Relaxed structures from a DFT study of La on Al's site in InAl7N8 (Cm)

They can include metastable forms and reference structures, such as a clean host or a free molecule. Learned potentials proposed many of the starting structures, and made any amorphous part.

A periodic cell (Al27In4LaN32), relaxed in r2SCAN:
64
Lattice="-5.0701 6.3149 5.4776 5.0701 6.3149 -5.4776 -5.1002 6.3149 -5.4806" pbc="T T T"
Al 0.085 11.002 -8.215
N -0.752 9.505 -7.441
Al -2.653 9.398 -7.335
La -2.512 12.628 -7.347
N -0.16 12.63 -7.271
Al -2.652 15.863 -7.337
N -3.177 9.489 -5.464
In -0.01 9.492 -5.488
N 2.097 9.541 -5.516
N -3.179 15.77 -5.467
Al -0.036 6.314 -5.446
N 1.918 6.315 -5.421
Al -5.127 9.469 -5.441
Al -5.128 15.792 -5.44
N -3.108 12.632 -5.131
Al -2.551 7.895 -4.573
Al 2.513 7.98 -4.592
N -0.701 7.79 -4.527
N -0.669 11.174 -4.456
N -5.767 7.997 -4.441
N -5.757 10.911 -4.442
Al -2.564 11.031 -4.428
Al -2.563 14.232 -4.428
N -5.757 14.349 -4.441
N -5.766 17.264 -4.441
N 1.734 4.437 -2.912
N 1.736 8.194 -2.913
N -3.1 4.687 -2.763
Al -0.102 4.682 -2.777
N -3.099 7.944 -2.763
Al -0.101 7.949 -2.778
Al -4.984 7.942 -2.739
Al -5.11 11.024 -2.706
Al -0.019 11.083 -2.709
Al -5.11 14.236 -2.705
N -3.206 11.009 -2.642
N -3.206 14.251 -2.643
N -0.669 6.316 -1.988
N -5.821 9.44 -1.964
N -0.748 12.63 -1.955
N -0.606 3.122 -1.796
Al -2.492 3.162 -1.824
Al -2.642 6.315 -1.839
Al -2.49 9.468 -1.822
N -0.605 9.509 -1.797
Al -7.588 12.63 -1.82
N -5.668 12.63 -1.817
Al -2.629 12.631 -1.808
In -0.078 6.313 0.032
N -2.974 9.406 -0.037
In -5.082 9.452 -0.01
N -8.084 12.629 -0.006
In -0.021 12.63 -0.007
Al -4.984 6.315 0.087
N -3.061 6.317 0.065
Al -7.62 11.048 0.904
Al -2.556 10.967 0.889
Al -2.518 4.737 0.977
N -5.738 7.771 1.022
Al -2.518 7.895 0.979
N -5.771 11.155 0.951
N -3.18 4.812 2.768
N -3.179 7.82 2.769
Al -5.089 7.863 2.769

A periodic cell (Al27In4LaN32, charge +2), relaxed in r2SCAN:
64
Lattice="-5.0701 6.3149 5.4776 5.0701 6.3149 -5.4776 -5.1002 6.3149 -5.4806" pbc="T T T"
Al 0.073 10.957 -8.234
N -0.736 9.467 -7.448
La -2.518 12.865 -7.383
Al -2.63 9.404 -7.313
N -0.234 12.583 -7.252
Al -0.038 6.307 -5.456
Al -5.122 9.452 -5.455
N -3.183 9.456 -5.458
In -0.008 9.482 -5.499
N 2.102 9.55 -5.55
Al -5.12 15.784 -5.454
N -3.163 15.751 -5.488
N 1.916 6.318 -5.425
N -3.067 12.587 -5.181
Al 2.524 7.975 -4.675
Al -2.567 7.87 -4.585
N -0.716 7.783 -4.538
N -5.751 10.897 -4.454
N -0.679 11.153 -4.472
N -5.734 14.33 -4.458
N -5.751 17.25 -4.453
N -5.777 7.978 -4.447
Al -2.567 10.969 -4.432
Al -2.544 14.231 -4.426
N 1.68 8.286 -2.988
N 1.838 4.55 -2.813
N -3.111 4.696 -2.767
Al -0.053 4.704 -2.753
Al -4.983 7.951 -2.764
Al -0.174 7.968 -2.791
N -3.109 7.911 -2.744
Al -5.109 11.016 -2.712
N -3.211 10.997 -2.652
Al -0.038 11.085 -2.719
Al -5.1 14.205 -2.712
N -3.199 14.231 -2.661
N -0.643 6.331 -1.988
N -5.834 9.417 -1.972
N -0.744 12.632 -1.963
Al -2.477 3.163 -1.857
Al -7.714 9.621 -1.852
N -0.582 3.13 -1.816
Al -2.588 6.298 -1.85
Al -2.507 9.473 -1.798
N -0.617 9.511 -1.803
Al -7.583 12.649 -1.834
N -5.667 12.609 -1.825
Al -2.624 12.615 -1.816
N -3.062 6.32 0.028
In -0.072 6.293 0.02
In -5.077 9.447 -0.015
N -2.976 9.432 -0.006
N -8.074 12.605 -0.02
In -0.008 12.612 -0.018
Al -4.979 6.296 0.113
Al -2.519 4.739 0.946
Al -7.602 11.042 0.908
Al -2.529 10.994 0.907
N -5.739 7.758 1.003
Al -2.512 7.9 0.966
N -5.739 11.148 0.978
N -3.191 4.828 2.73
N -3.173 7.842 2.75
Al -5.083 7.86 2.758

A periodic cell (Al27In4LaN32, charge -2), relaxed in r2SCAN:
64
Lattice="-5.0701 6.3149 5.4776 5.0701 6.3149 -5.4776 -5.1002 6.3149 -5.4806" pbc="T T T"
Al 0.034 10.968 -8.227
N -0.772 9.485 -7.432
Al -2.667 9.412 -7.324
La -2.515 12.63 -7.291
N -0.084 12.63 -7.264
Al -2.667 15.849 -7.323
In 5.048 6.316 -5.453
In 0.019 9.476 -5.489
N 2.117 9.55 -5.495
N -3.012 6.315 -5.45
Al -0.034 6.315 -5.419
N 1.926 6.315 -5.42
Al -5.114 9.544 -5.439
N -3.156 9.494 -5.448
Al -5.114 15.717 -5.439
N -3.157 15.768 -5.448
N -2.833 12.631 -5.036
Al 2.513 7.981 -4.571
N -0.684 7.803 -4.521
Al -2.537 7.896 -4.531
N -5.769 8.029 -4.464
N -5.769 17.231 -4.464
N -5.754 10.979 -4.435
Al -2.513 11.018 -4.383
N -0.614 11.121 -4.414
Al -2.513 14.244 -4.382
N -5.753 14.28 -4.436
N 1.73 4.453 -2.906
N 1.729 8.178 -2.905
N -3.194 4.605 -2.775
N -3.194 8.027 -2.776
Al -0.134 4.763 -2.701
Al -0.135 7.869 -2.703
Al -5.036 7.978 -2.75
Al -5.111 11.046 -2.711
Al 0.001 11.06 -2.68
Al -5.11 14.214 -2.712
N -3.207 11.009 -2.607
N -3.207 14.252 -2.607
N -1.081 6.317 -2.219
N -5.842 9.461 -1.954
Al -2.883 6.316 -1.866
N -0.727 12.63 -1.942
N -0.613 3.125 -1.781
Al -2.497 3.168 -1.804
Al -2.497 9.463 -1.804
N -0.613 9.506 -1.781
Al -7.579 12.63 -1.785
N -5.666 12.63 -1.786
Al -2.617 12.63 -1.809
In 0.03 6.313 -0.183
N -2.953 9.396 -0.017
In -5.051 9.47 -0.011
Al -5.035 6.316 0.144
N -3.127 6.315 0.102
Al -7.607 11.05 0.947
Al -2.557 10.965 0.907
Al -2.51 4.77 0.986
Al -2.509 7.861 0.985
N -5.754 11.143 0.958
N -5.684 7.825 1.063
N -3.167 4.815 2.803
N -3.167 7.816 2.802
Al -5.069 7.886 2.797

A periodic cell (Al27In4LaN32, charge -1, atomic moments summing to 0.6 μB), relaxed in r2SCAN:
64
Lattice="-5.0701 6.3149 5.4776 5.0701 6.3149 -5.4776 -5.1002 6.3149 -5.4806" pbc="T T T"
Al 0.049 10.998 -8.223
N -0.758 9.496 -7.438
Al -2.657 9.406 -7.337
La -2.552 12.638 -7.315
N -0.163 12.632 -7.266
Al -2.658 15.858 -7.339
N -3.012 6.317 -5.474
In 5.049 6.314 -5.472
N -3.163 9.494 -5.461
In 0.009 9.483 -5.491
N 2.11 9.548 -5.506
N -3.161 15.766 -5.462
Al -0.034 6.317 -5.437
N 1.922 6.315 -5.426
Al -5.118 9.514 -5.446
Al -5.117 15.743 -5.448
N -2.981 12.624 -5.04
Al -2.548 7.899 -4.561
Al 2.521 7.979 -4.585
N -0.696 7.796 -4.523
N -5.758 8.018 -4.464
N -5.749 10.959 -4.45
N -5.76 17.24 -4.463
Al -2.533 11.018 -4.392
N -0.639 11.151 -4.446
Al -2.539 14.237 -4.396
N -5.758 14.313 -4.437
N 1.729 4.445 -2.91
N 1.736 8.191 -2.919
N -3.149 4.66 -2.772
Al -0.118 4.699 -2.764
N -3.145 7.97 -2.77
Al -5.017 7.949 -2.746
Al -0.109 7.923 -2.747
Al -5.108 11.038 -2.718
Al -0.009 11.074 -2.702
Al -5.109 14.227 -2.711
N -3.206 10.998 -2.617
N -3.206 14.261 -2.618
N -0.852 6.306 -2.1
N -5.828 9.453 -1.968
N -0.737 12.63 -1.953
Al -2.74 6.314 -1.855
N -0.611 3.119 -1.797
Al -2.496 3.172 -1.814
Al -2.495 9.459 -1.811
N -0.612 9.513 -1.797
Al -7.58 12.632 -1.81
N -5.664 12.631 -1.804
Al -2.624 12.63 -1.813
In 0.012 6.332 -0.084
N -2.964 9.402 -0.026
In -5.065 9.46 -0.019
Al -5 6.315 0.101
N -3.089 6.317 0.07
Al -7.621 11.047 0.915
Al -2.552 10.969 0.899
N -5.77 11.148 0.943
Al -2.507 4.758 0.976
N -5.713 7.793 1.031
Al -2.512 7.877 0.98
N -3.171 4.817 2.778
N -3.175 7.817 2.782
Al -5.081 7.87 2.775

A periodic cell (Al27In4LaN32, charge +1, atomic moments summing to 0.7 μB), relaxed in r2SCAN:
64
Lattice="-5.0701 6.3149 5.4776 5.0701 6.3149 -5.4776 -5.1002 6.3149 -5.4806" pbc="T T T"
Al 0.076 10.969 -8.233
N -0.743 9.482 -7.449
La -2.503 12.781 -7.363
Al -2.64 9.414 -7.331
N -0.186 12.601 -7.262
Al -0.038 6.307 -5.456
Al -5.122 9.46 -5.452
N -3.179 9.471 -5.464
In -0.004 9.483 -5.5
N 2.102 9.546 -5.536
N -3.169 15.755 -5.48
N 1.918 6.317 -5.428
Al -5.125 15.784 -5.45
N -3.077 12.606 -5.167
Al -2.557 7.882 -4.586
Al 2.521 7.975 -4.649
N -0.71 7.784 -4.541
N -5.75 10.903 -4.451
N -0.672 11.158 -4.468
N -5.743 14.333 -4.456
N -5.76 17.254 -4.454
N -5.771 7.983 -4.447
Al -2.562 10.996 -4.436
Al -2.553 14.225 -4.427
N 1.695 8.254 -2.969
N 1.798 4.527 -2.853
N -3.107 4.693 -2.769
Al -0.065 4.694 -2.771
N -3.102 7.922 -2.754
Al -4.976 7.95 -2.759
Al -0.151 7.957 -2.794
Al -5.11 11.017 -2.711
N -3.209 11.002 -2.651
Al -0.03 11.083 -2.718
Al -5.105 14.22 -2.713
N -3.201 14.241 -2.656
N -0.649 6.322 -1.993
N -5.83 9.421 -1.971
N -0.744 12.631 -1.964
Al -7.717 9.594 -1.854
N -0.591 3.129 -1.811
Al -2.483 3.164 -1.844
Al -2.601 6.303 -1.848
Al -2.498 9.472 -1.813
N -0.61 9.508 -1.804
Al -7.586 12.642 -1.832
N -5.668 12.618 -1.826
Al -2.625 12.622 -1.818
N -3.057 6.317 0.041
In -0.068 6.299 0.02
In -5.075 9.449 -0.014
N -2.973 9.42 -0.024
N -8.079 12.617 -0.017
In -0.012 12.617 -0.018
Al -4.975 6.299 0.107
Al -7.611 11.046 0.902
Al -2.546 10.982 0.901
Al -2.514 4.736 0.958
N -5.738 7.761 1.004
Al -2.512 7.899 0.969
N -5.754 11.147 0.96
N -3.186 4.82 2.744
N -3.177 7.836 2.755
Al -5.086 7.863 2.758

A periodic cell (Al27In4LaN32), relaxed in r2SCAN:
64
Lattice="-5.0701 6.3149 5.4776 5.0701 6.3149 -5.4776 -5.1002 6.3149 -5.4806" pbc="T T T"
Al -0.035 11.037 -8.2
Al -2.656 9.547 -7.37
N -0.752 9.471 -7.44
Al -2.517 12.622 -7.283
N -0.624 12.589 -7.265
Al -2.629 15.795 -7.279
N -3.328 9.797 -5.643
In 0.089 9.515 -5.529
N 2.188 9.473 -5.502
N -2.997 12.694 -5.471
Al -0.045 12.617 -5.424
N -3.188 15.731 -5.442
Al -5.123 15.769 -5.428
Al -2.583 11.131 -4.56
N -0.241 7.768 -4.485
La -2.559 7.929 -4.492
Al 2.54 7.886 -4.526
N -5.676 8.015 -4.457
N -5.778 10.973 -4.452
N -0.703 11.129 -4.48
Al -2.546 14.214 -4.518
N -5.774 14.309 -4.461
N -5.744 17.239 -4.455
N 1.878 4.817 -2.763
N -3.189 4.735 -2.714
Al -0.033 4.779 -2.75
Al 0.101 7.87 -2.688
N 1.989 7.875 -2.68
Al -5.105 11.027 -2.726
N -3.187 11.004 -2.725
Al -0.036 11.042 -2.741
Al -5.119 14.219 -2.724
N -3.2 14.224 -2.718
Al -5.182 7.913 -2.628
N -3.342 7.919 -2.308
N -0.744 6.34 -1.972
N -0.723 12.621 -2.009
Al -2.496 3.155 -1.86
N -0.604 3.166 -1.874
N -5.836 9.511 -1.929
Al -7.599 12.556 -1.897
Al -2.593 12.621 -1.866
N -0.591 9.451 -1.811
N -5.661 12.624 -1.821
Al -2.637 6.297 -1.713
Al -2.52 9.487 -1.708
N -8.148 12.343 -0.166
Al -0.095 3.229 -0.014
In 0.004 6.321 -0.01
In -5.061 9.471 0.003
Al -4.985 12.584 -0.001
N -3.054 12.596 -0.019
In -0.053 12.597 -0.043
N -3.172 6.278 0.11
N -2.964 9.495 0.101
Al -7.631 10.969 0.931
Al -2.532 4.714 0.969
N -5.737 7.782 1.008
Al -2.545 7.886 0.984
Al -2.504 11.066 0.968
N -5.753 11.179 0.989
N -3.205 4.695 2.721
Al -5.085 7.876 2.746
N -3.173 7.875 2.794

A periodic cell (Al27In4LaN32, charge +2), relaxed in r2SCAN:
64
Lattice="-5.0701 6.3149 5.4776 5.0701 6.3149 -5.4776 -5.1002 6.3149 -5.4806" pbc="T T T"
Al -0.031 11.034 -8.181
N -0.755 9.465 -7.399
Al -2.641 9.566 -7.431
Al -2.511 12.641 -7.297
N -0.612 12.605 -7.276
Al -2.617 15.784 -7.284
N -3.382 9.91 -5.668
In 0.11 9.505 -5.502
N 2.19 9.455 -5.47
In -5.102 12.646 -5.469
N -2.999 12.709 -5.486
Al -0.044 12.622 -5.429
N -3.185 15.737 -5.446
Al -5.122 15.758 -5.424
La -2.59 8.06 -4.711
N -0.348 7.716 -4.458
Al 2.577 7.874 -4.509
N -5.653 8.017 -4.482
N -0.693 11.12 -4.47
Al -2.562 11.202 -4.516
Al -2.543 14.222 -4.506
N -5.798 10.985 -4.438
N -5.78 14.315 -4.44
N -5.75 17.226 -4.439
N 1.876 4.825 -2.768
N -3.193 4.708 -2.695
Al -0.035 4.775 -2.734
Al -5.134 7.9 -2.664
N 1.961 7.881 -2.705
Al -5.104 11.019 -2.721
N -3.181 11.013 -2.723
Al -0.03 11.038 -2.719
Al -5.115 14.215 -2.712
N -3.203 14.217 -2.71
Al 0.065 7.856 -2.647
N -3.247 7.893 -2.484
N -0.717 12.616 -1.986
Al -2.51 3.14 -1.855
N -0.616 3.166 -1.864
N -0.732 6.319 -1.948
N -5.812 9.48 -1.945
Al -7.571 12.553 -1.9
Al -2.596 12.628 -1.851
N -0.582 9.45 -1.804
N -5.66 12.618 -1.801
Al -2.618 6.285 -1.749
Al -2.497 9.474 -1.747
N -8.115 12.337 -0.101
Al -0.188 3.256 -0.02
In -5.076 9.446 0
Al -4.989 12.542 -0.003
N -3.066 12.612 0
In -0.059 12.573 -0.022
N -3.178 6.293 0.084
N -2.969 9.478 0.066
Al -2.549 4.743 0.98
N -5.737 7.769 1.026
Al -2.548 7.879 0.98
Al -7.618 10.934 0.984
Al -2.515 11.055 0.952
N -5.746 11.16 1
N -3.202 4.709 2.75
Al -5.089 7.874 2.76
N -3.168 7.878 2.829

A periodic cell (Al27In4LaN32, charge +2, atomic moments summing to 1.5 μB), relaxed in r2SCAN:
64
Lattice="-5.0701 6.3149 5.4776 5.0701 6.3149 -5.4776 -5.1002 6.3149 -5.4806" pbc="T T T"
Al -0.033 11.032 -8.191
Al -2.645 9.547 -7.41
N -0.752 9.465 -7.424
Al -2.517 12.626 -7.291
N -0.618 12.595 -7.268
Al -2.621 15.794 -7.284
N -3.348 9.82 -5.653
In 0.099 9.514 -5.527
N 2.189 9.46 -5.487
N -3 12.696 -5.482
N -3.185 15.748 -5.45
Al -0.051 12.617 -5.426
Al -5.114 15.761 -5.434
N -0.294 7.74 -4.472
Al 2.571 7.879 -4.522
N -5.651 8.011 -4.469
La -2.583 8 -4.517
N -0.699 11.114 -4.478
Al -2.57 11.168 -4.539
Al -2.551 14.219 -4.519
N -5.774 14.309 -4.458
N -5.744 17.231 -4.451
N -5.785 10.967 -4.449
N 1.876 4.817 -2.758
N -3.192 4.724 -2.71
Al -0.032 4.776 -2.745
Al 0.095 7.866 -2.656
N 1.983 7.878 -2.701
Al -5.104 11.026 -2.724
N -3.183 11.007 -2.728
Al -0.029 11.041 -2.736
Al -5.116 14.217 -2.724
N -3.203 14.221 -2.721
Al -5.196 7.901 -2.639
N -3.315 7.912 -2.331
N -0.738 6.333 -1.966
N -0.716 12.62 -2.003
Al -2.505 3.144 -1.866
N -0.61 3.166 -1.87
N -5.819 9.499 -1.936
Al -7.583 12.561 -1.915
Al -2.593 12.631 -1.864
N -0.586 9.45 -1.812
N -5.66 12.622 -1.813
Al -2.617 6.262 -1.718
Al -2.499 9.516 -1.702
N -8.126 12.367 -0.143
Al -0.148 3.233 -0.027
In -0.002 6.322 -0.001
In -5.078 9.463 0.011
Al -4.983 12.557 -0.014
N -3.056 12.609 -0.01
In -0.063 12.585 -0.043
N -3.181 6.289 0.095
N -2.973 9.49 0.093
Al -2.543 4.729 0.975
N -5.743 7.774 1.012
Al -2.548 7.884 0.983
Al -7.617 10.959 0.956
Al -2.515 11.066 0.968
N -5.749 11.179 0.992
N -3.202 4.702 2.732
Al -5.089 7.878 2.745
N -3.171 7.876 2.804

A periodic cell (Al27In4LaN32, charge -2), relaxed in r2SCAN:
64
Lattice="-5.0701 6.3149 5.4776 5.0701 6.3149 -5.4776 -5.1002 6.3149 -5.4806" pbc="T T T"
Al -0.036 11.093 -8.264
N -0.744 9.499 -7.529
Al -2.644 9.55 -7.402
Al -2.525 12.63 -7.27
Al -2.633 15.804 -7.259
N -0.632 12.592 -7.229
N -3.282 9.837 -5.671
In 0.022 9.486 -5.585
N 2.122 9.458 -5.527
In -5.083 12.598 -5.487
N -2.98 12.7 -5.451
Al -0.022 12.613 -5.4
N -3.172 15.713 -5.421
Al -5.103 15.829 -5.447
Al -2.559 11.13 -4.559
N -5.683 17.376 -4.55
N -0.341 7.753 -4.505
La -2.697 7.908 -4.549
Al 2.47 7.891 -4.488
N -5.766 10.911 -4.498
N -0.682 11.111 -4.509
Al -2.511 14.209 -4.499
N -5.743 14.33 -4.518
N -5.871 8.083 -4.261
N 1.907 4.832 -2.785
Al -5.115 10.992 -2.761
Al -0.043 11.018 -2.767
Al -5.108 14.233 -2.779
N -3.197 4.754 -2.731
Al -0.011 4.782 -2.739
Al 0.042 7.867 -2.708
N -3.213 10.971 -2.746
N -3.204 14.233 -2.724
Al -5.221 7.932 -2.567
N 1.911 7.875 -2.63
N -3.36 7.916 -2.295
N -0.816 12.53 -2.098
N -0.748 6.335 -1.969
Al -2.516 3.171 -1.87
N -0.648 3.215 -1.909
Al -7.56 12.548 -1.929
N -5.622 12.627 -1.901
Al -2.635 12.602 -1.876
N -0.589 9.447 -1.827
N -5.839 9.541 -1.848
Al -2.638 6.299 -1.727
Al -2.511 9.479 -1.737
In 0.074 0.216 -0.164
N -7.918 12.26 -0.197
Al -0.069 3.056 -0.061
Al -5.06 12.573 -0.027
N -3.112 12.613 -0.035
N -3.145 6.266 0.101
In -5.002 9.449 0.053
N -2.9 9.521 0.084
Al -2.52 4.671 0.94
Al -2.509 7.894 0.949
Al -7.569 10.943 0.936
Al -2.457 11.126 0.928
N -5.691 11.151 1.017
N -5.697 7.769 1.057
N -3.205 4.685 2.692
N -3.117 7.874 2.737
Al -5.055 7.849 2.88

A periodic cell (Al27In4LaN32, charge -2, atomic moments summing to 1 μB), relaxed in r2SCAN:
64
Lattice="-5.0701 6.3149 5.4776 5.0701 6.3149 -5.4776 -5.1002 6.3149 -5.4806" pbc="T T T"
Al -0.012 11.099 -8.249
N -0.738 9.5 -7.496
Al -2.64 9.562 -7.377
Al -2.53 12.634 -7.266
Al -2.627 15.798 -7.27
N -0.643 12.587 -7.224
N -3.302 9.868 -5.662
In -5.044 6.411 -5.475
In -0.015 9.489 -5.539
N 2.092 9.471 -5.522
In -5.077 12.606 -5.483
Al -0.03 12.617 -5.403
N -2.979 12.713 -5.446
N -3.172 15.712 -5.422
Al -5.104 15.792 -5.433
N -0.318 7.732 -4.486
La -2.714 7.882 -4.528
Al 2.454 7.903 -4.507
N -5.783 10.94 -4.473
Al -2.561 11.139 -4.547
N -0.688 11.142 -4.462
Al -2.516 14.215 -4.491
N -5.756 14.312 -4.49
N -5.737 17.269 -4.5
N -5.858 8.116 -4.371
N 1.887 4.833 -2.772
Al -5.107 14.231 -2.751
N -3.172 4.73 -2.717
Al -0.027 4.772 -2.736
Al 0.043 7.866 -2.699
Al -5.105 10.999 -2.744
N -3.19 10.998 -2.723
Al -0.026 11.046 -2.722
N -3.196 14.222 -2.711
Al -5.17 7.873 -2.644
N 1.924 7.878 -2.645
N -3.326 7.949 -2.262
N -0.748 6.329 -1.961
N -0.741 12.584 -1.981
Al -2.516 3.158 -1.852
N -0.635 3.183 -1.88
N -5.832 9.498 -1.909
Al -7.561 12.545 -1.938
N -5.627 12.623 -1.87
Al -2.596 12.614 -1.852
N -0.578 9.457 -1.806
Al -2.642 6.306 -1.728
Al -2.499 9.497 -1.71
N -7.995 12.247 -0.236
Al -0.061 3.157 -0.042
In -5.033 9.436 0.008
Al -5.033 12.569 -0.011
N -3.096 12.604 -0.022
N -3.158 6.273 0.105
N -2.936 9.514 0.105
Al -2.538 4.681 0.94
Al -7.592 10.955 0.933
Al -2.526 7.893 0.964
N -5.712 11.143 1.005
Al -2.489 11.097 0.955
N -5.706 7.768 1.061
N -3.199 4.683 2.688
Al -5.056 7.859 2.845
N -3.132 7.878 2.767

A periodic cell (Al27In4LaN32, charge -1, atomic moments summing to 0.6 μB), relaxed in r2SCAN:
64
Lattice="-5.0701 6.3149 5.4776 5.0701 6.3149 -5.4776 -5.1002 6.3149 -5.4806" pbc="T T T"
Al -0.031 11.041 -8.208
N -0.759 9.47 -7.459
Al -2.658 9.538 -7.372
Al -2.519 12.616 -7.28
N -0.628 12.588 -7.262
Al -2.627 15.794 -7.278
N -3.347 9.789 -5.653
In 0.05 9.506 -5.522
N 2.162 9.468 -5.508
N -2.986 12.675 -5.467
Al -0.043 12.615 -5.426
N -3.183 15.716 -5.44
Al -5.118 15.77 -5.428
Al -2.573 11.102 -4.556
N -0.236 7.741 -4.478
La -2.578 7.912 -4.496
Al 2.51 7.885 -4.525
N -5.788 10.969 -4.454
N -0.697 11.148 -4.466
Al -2.541 14.199 -4.518
N -5.768 14.306 -4.466
N -5.739 17.241 -4.462
N -5.728 8.042 -4.448
Al -0.035 4.773 -2.75
N 1.878 4.812 -2.766
N -3.186 4.722 -2.719
Al 0.096 7.863 -2.685
N 1.983 7.87 -2.669
Al -5.105 11.022 -2.732
N -3.189 11.006 -2.724
Al -0.032 11.044 -2.732
Al -5.114 14.219 -2.731
N -3.197 14.214 -2.721
Al -5.183 7.904 -2.642
N -3.344 7.929 -2.301
N -0.753 6.333 -1.976
N -0.718 12.615 -1.987
Al -2.508 3.146 -1.86
N -0.614 3.162 -1.878
N -5.835 9.505 -1.932
Al -7.585 12.549 -1.922
Al -2.588 12.615 -1.86
N -0.576 9.449 -1.807
N -5.65 12.622 -1.836
Al -2.646 6.296 -1.73
Al -2.507 9.491 -1.72
N -8.098 12.312 -0.202
Al -0.112 3.223 -0.018
In 0.008 6.312 -0.012
In -5.049 9.462 -0.001
Al -4.993 12.571 -0.009
N -3.061 12.588 -0.019
In -0.009 12.621 -0.015
N -3.169 6.277 0.098
N -2.945 9.495 0.093
Al -7.622 10.96 0.926
Al -2.541 4.705 0.955
N -5.732 7.776 1.012
Al -2.538 7.884 0.972
Al -2.495 11.066 0.963
N -5.745 11.166 0.99
N -3.203 4.687 2.706
Al -5.085 7.866 2.753
N -3.171 7.869 2.778

A periodic cell (Al27In4LaN32, charge +1, atomic moments summing to 0.8 μB), relaxed in r2SCAN:
64
Lattice="-5.0701 6.3149 5.4776 5.0701 6.3149 -5.4776 -5.1002 6.3149 -5.4806" pbc="T T T"
Al -0.034 11.033 -8.189
N -0.757 9.464 -7.414
Al -2.65 9.556 -7.407
Al -2.512 12.633 -7.29
N -0.615 12.599 -7.272
Al -2.622 15.789 -7.28
N -3.375 9.874 -5.664
In 0.103 9.51 -5.515
N 2.189 9.46 -5.483
In -5.1 12.641 -5.477
N -2.998 12.704 -5.479
Al -0.045 12.619 -5.427
N -3.186 15.735 -5.442
Al -5.123 15.764 -5.423
La -2.558 8.013 -4.622
N -0.282 7.738 -4.468
Al 2.567 7.877 -4.515
N -5.66 8.019 -4.47
N -0.701 11.121 -4.475
Al -2.575 11.175 -4.534
Al -2.545 14.219 -4.512
N -5.793 10.984 -4.441
N -5.778 14.311 -4.448
N -5.747 17.231 -4.445
N 1.876 4.82 -2.763
N -3.192 4.718 -2.703
Al -0.036 4.777 -2.742
Al 0.084 7.861 -2.659
N 1.976 7.879 -2.693
Al -5.105 11.023 -2.721
N -3.185 11.009 -2.723
Al -0.034 11.038 -2.729
Al -5.117 14.216 -2.718
N -3.202 14.218 -2.713
Al -5.15 7.908 -2.646
N -3.286 7.91 -2.417
N -0.736 6.327 -1.957
N -0.719 12.617 -1.995
Al -2.505 3.146 -1.859
N -0.613 3.165 -1.87
N -5.824 9.494 -1.937
Al -7.585 12.551 -1.899
Al -2.593 12.623 -1.856
N -0.587 9.449 -1.806
N -5.661 12.621 -1.807
Al -2.627 6.295 -1.74
Al -2.51 9.477 -1.728
N -8.128 12.343 -0.135
Al -0.159 3.248 -0.017
In -5.07 9.457 0.002
Al -4.984 12.555 -0.001
N -3.058 12.603 -0.006
In -0.054 12.582 -0.029
N -3.177 6.286 0.091
N -2.969 9.483 0.082
Al -2.543 4.731 0.974
N -5.738 7.774 1.018
Al -2.548 7.881 0.981
Al -7.626 10.954 0.957
Al -2.509 11.055 0.96
N -5.751 11.166 0.994
N -3.205 4.7 2.734
Al -5.089 7.873 2.754
N -3.171 7.874 2.814

A periodic cell (Al27In4LaN32), relaxed in r2SCAN:
64
Lattice="-5.0701 6.3149 5.4776 5.0701 6.3149 -5.4776 -5.1002 6.3149 -5.4806" pbc="T T T"
Al -0.046 10.961 -8.178
N -0.758 9.414 -7.46
Al -2.631 9.453 -7.327
Al -2.576 12.547 -7.251
Al -2.721 15.866 -7.251
N -0.723 12.311 -7.108
N -2.961 6.332 -5.479
Al -0.03 6.317 -5.47
N -3.173 9.456 -5.462
In -0.032 9.516 -5.526
N 2.057 9.515 -5.505
In -5.103 12.626 -5.435
N -3.019 12.62 -5.423
Al -0.053 12.555 -5.384
Al -5.118 15.795 -5.4
N -3.203 15.798 -5.395
Al -2.422 7.895 -4.554
Al 2.445 7.896 -4.616
N -0.557 7.798 -4.494
N -5.755 10.903 -4.452
Al -2.574 11.033 -4.507
Al -2.555 14.207 -4.526
N -5.775 14.323 -4.464
N -5.753 17.284 -4.453
N -0.711 11.115 -4.411
N -3.192 4.746 -2.713
N 1.882 4.721 -2.734
Al -0.003 4.763 -2.743
La -5.131 7.939 -2.716
N -2.791 7.919 -2.717
Al 0.002 7.879 -2.715
N 1.981 7.877 -2.706
N -3.208 11.009 -2.697
Al -5.126 11.131 -2.697
Al -0.016 11.076 -2.721
Al -5.095 14.229 -2.738
N -3.185 14.23 -2.718
N -0.742 12.625 -2.008
N -0.597 3.184 -1.898
N -0.621 6.296 -1.925
Al -2.509 3.17 -1.843
Al -2.492 6.295 -1.815
Al -2.387 9.498 -1.807
N -0.483 9.499 -1.773
N -5.974 9.82 -1.759
Al -7.587 12.647 -1.844
Al -2.615 12.627 -1.837
N -5.676 12.702 -1.828
Al -0.035 3.183 -0.077
N -3.151 6.315 0.015
N -2.952 9.475 -0.002
N -3.181 12.595 -0.003
In -5.064 9.531 0.07
N -0.801 1.693 0.64
Al -2.546 7.893 0.949
Al -2.543 4.728 0.954
N -5.741 7.778 0.972
Al -7.619 11.069 0.961
Al -2.53 11.06 0.952
N -5.755 11.216 1.033
N -3.207 4.799 2.742
Al -5.111 7.876 2.729
N -3.202 7.875 2.748
In -5.04 6.282 5.392
